Relaxed structures: Cmcm ZrSi2(021) on R-3m SrSn2As2(0001)

3 cells of ZrSi2(021) on 6 of SrSn2As2(0001), with [1-12] along [1-210]; the film is strained by +2.6% and −0.7% in the plane and −0.4% along its normal. The learned potential PET-MAD placed the film on the substrate, for up to three pairs of terminations. DFT then relaxed up to 6 Å on each side of the interface, with the rest of the substrate held and the rest of the film rigid, and the same atoms of each slab alone.

The interface (24 As, 48 Si, 24 Sn, 12 Sr and 24 Zr atoms), relaxed in r2SCAN+rVV10:
132
Lattice="-8.4595 0 0 2.1149 -10.9892 0 0 0 43.2" pbc="T T F"
Sn -6.346 -8.544 6.824
Sn -2.116 -8.544 6.824
Sn -4.231 -4.881 6.824
Sn -0.001 -4.881 6.824
Sn -6.346 -1.218 6.824
Sn -2.116 -1.218 6.824
As -2.115 -10.985 8.211
As 2.115 -10.985 8.211
As -4.23 -7.322 8.211
As 0 -7.322 8.211
As -6.345 -3.659 8.211
As -2.115 -3.659 8.211
Sr -4.231 -9.764 10.141
Sr -0.001 -9.764 10.141
Sr -6.345 -6.101 10.141
Sr -2.116 -6.101 10.141
Sr -4.231 -2.438 10.141
Sr -0.001 -2.438 10.141
As -6.345 -8.547 12.114
As -2.115 -8.547 12.114
As -4.23 -4.884 12.114
As 0 -4.884 12.114
As -6.345 -1.221 12.114
As -2.115 -1.221 12.114
Sn -4.23 -7.326 13.47
Sn 0 -7.326 13.47
Sn -6.345 -3.663 13.47
Sn -2.115 -3.663 13.47
Sn -4.23 0 13.47
Sn 0 0 13.47
Sn -4.23 -9.768 15.709
Sn 0 -9.768 15.709
Sn -6.345 -6.105 15.709
Sn -2.115 -6.105 15.709
Sn -4.23 -2.442 15.709
Sn 0 -2.442 15.709
As -6.345 -8.547 17.065
As -2.115 -8.547 17.065
As -4.23 -4.884 17.065
As 0 -4.884 17.065
As -6.345 -1.221 17.065
As -2.115 -1.221 17.065
Sr -2.096 -10.966 19.035
Sr 0.093 -7.377 19.002
Sr -4.189 -7.34 19.027
Sr -6.422 -3.681 19.02
Sr -2.186 -3.663 18.997
Sr -8.442 -0.01 19.07
As -1.933 -6.152 20.88
As -4.382 -2.413 20.899
As -4.2 -9.757 21.002
As -0.189 -2.463 21.035
As 0.054 -9.785 21.108
As -6.192 -6.076 21.183
Sn 0.015 -4.926 22.327
Sn -6.457 -1.303 22.349
Sn -2.053 -8.495 22.364
Sn -3.964 -4.801 22.375
Sn -2.243 -1.188 22.446
Sn -6.269 -8.521 22.535
Si -3.47 -10.437 24.305
Si -4.256 -6.876 24.271
Si -4.972 -3.116 24.306
Si 0.511 -7.564 24.683
Si -0.168 -4.006 24.824
Si -0.79 -0.304 24.761
Zr -2.848 -4.574 25.343
Zr -2.115 -8.234 25.366
Zr -3.503 -0.92 25.365
Zr -5.554 -9.018 25.506
Zr -6.972 -1.682 25.482
Zr -6.292 -5.37 25.59
Si 0.187 -9.608 26.131
Si -0.564 -5.99 26.219
Si -1.275 -2.274 26.206
Si -3.24 -10.406 26.625
Si -3.972 -6.74 26.584
Si -4.676 -3.076 26.608
Si -5.393 -10.905 27.519
Si -6.098 -7.253 27.532
Si -6.804 -3.574 27.537
Si -1.001 -7.999 27.924
Si -1.706 -4.328 27.904
Si -2.423 -0.665 27.919
Zr -3.677 -8.587 28.579
Zr -4.384 -4.922 28.569
Zr -5.096 -1.263 28.581
Zr 1.242 -9.398 28.836
Zr 0.534 -5.734 28.84
Zr -0.177 -2.07 28.834
Si -1.442 -10.004 29.527
Si -2.147 -6.341 29.527
Si -2.852 -2.678 29.527
Si -4.817 -10.744 29.871
Si -5.521 -7.081 29.871
Si -6.226 -3.418 29.871
Si 0.785 -7.592 30.823
Si 0.08 -3.929 30.823
Si -0.625 -0.266 30.823
Si -2.59 -8.335 31.168
Si -3.295 -4.672 31.168
Si -4 -1.009 31.168
Zr -5.262 -8.941 31.832
Zr -5.967 -5.278 31.832
Zr -6.672 -1.615 31.832
Zr -0.353 -9.75 32.095
Zr -1.058 -6.087 32.095
Zr -1.763 -2.424 32.095
Si -3.014 -10.35 32.751
Si -3.719 -6.686 32.751
Si -4.424 -3.023 32.751
Si 1.389 -7.433 33.181
Si 0.685 -3.769 33.181
Si -0.02 -0.106 33.181
Si -0.767 -7.939 34.098
Si -1.472 -4.276 34.098
Si -2.177 -0.613 34.098
Si -4.23 -8.697 34.492
Si -4.935 -5.034 34.492
Si -5.64 -1.371 34.492
Zr 1.532 -9.323 35.182
Zr 0.827 -5.66 35.182
Zr 0.122 -1.997 35.182
Zr -1.956 -10.108 35.344
Zr -2.661 -6.445 35.344
Zr -3.366 -2.782 35.344
Si -4.557 -10.668 35.94
Si -5.262 -7.005 35.94
Si -5.967 -3.342 35.94
Si -0.575 -7.898 36.413
Si -1.28 -4.235 36.413
Si -1.985 -0.572 36.413

The strained slab of Cmcm ZrSi2(021) alone (48 Si and 24 Zr atoms), relaxed in r2SCAN+rVV10:
72
Lattice="-8.4595 0 0 2.1149 -10.9892 0 0 0 25.6" pbc="T T F"
Si -3.465 -10.467 6.725
Si -4.17 -6.804 6.725
Si -4.875 -3.141 6.725
Si 0.533 -7.687 7.141
Si -0.172 -4.024 7.141
Si -0.877 -0.361 7.141
Zr -2.083 -8.253 7.818
Zr -2.788 -4.59 7.818
Zr -3.493 -0.927 7.818
Zr -5.541 -9.046 7.983
Zr -6.246 -5.382 7.983
Zr -6.951 -1.719 7.983
Si 0.209 -9.676 8.613
Si -0.496 -6.012 8.613
Si -1.201 -2.349 8.613
Si -3.304 -10.441 9.034
Si -4.01 -6.778 9.034
Si -4.715 -3.115 9.034
Si -5.434 -10.935 9.962
Si -6.139 -7.272 9.962
Si -6.844 -3.609 9.962
Si -1.003 -8.003 10.378
Si -1.708 -4.34 10.378
Si -2.413 -0.677 10.378
Zr -3.674 -8.605 11.032
Zr -4.378 -4.942 11.032
Zr -5.084 -1.279 11.032
Zr 1.241 -9.422 11.32
Zr 0.536 -5.759 11.32
Zr -0.169 -2.096 11.32
Si -1.434 -10.026 11.983
Si -2.139 -6.363 11.983
Si -2.844 -2.7 11.983
Si -4.809 -10.765 12.327
Si -5.514 -7.102 12.327
Si -6.219 -3.439 12.327
Si 0.792 -7.614 13.279
Si 0.088 -3.95 13.279
Si -0.617 -0.287 13.279
Si -2.582 -8.357 13.625
Si -3.287 -4.694 13.625
Si -3.992 -1.031 13.625
Zr -5.254 -8.962 14.288
Zr -5.959 -5.299 14.288
Zr -6.664 -1.636 14.288
Zr -0.345 -9.771 14.552
Zr -1.05 -6.108 14.552
Zr -1.755 -2.445 14.552
Si -3.006 -10.371 15.207
Si -3.711 -6.708 15.207
Si -4.416 -3.045 15.207
Si 1.397 -7.454 15.637
Si 0.692 -3.791 15.637
Si -0.012 -0.128 15.637
Si -0.759 -7.961 16.554
Si -1.464 -4.298 16.554
Si -2.169 -0.634 16.554
Si -4.223 -8.718 16.948
Si -4.927 -5.055 16.948
Si -5.632 -1.392 16.948
Zr 1.54 -9.344 17.638
Zr 0.835 -5.681 17.638
Zr 0.13 -2.018 17.638
Zr -1.948 -10.13 17.8
Zr -2.653 -6.467 17.8
Zr -3.358 -2.804 17.8
Si -4.549 -10.69 18.396
Si -5.254 -7.027 18.396
Si -5.959 -3.363 18.396
Si -0.568 -7.92 18.869
Si -1.273 -4.256 18.869
Si -1.977 -0.593 18.869
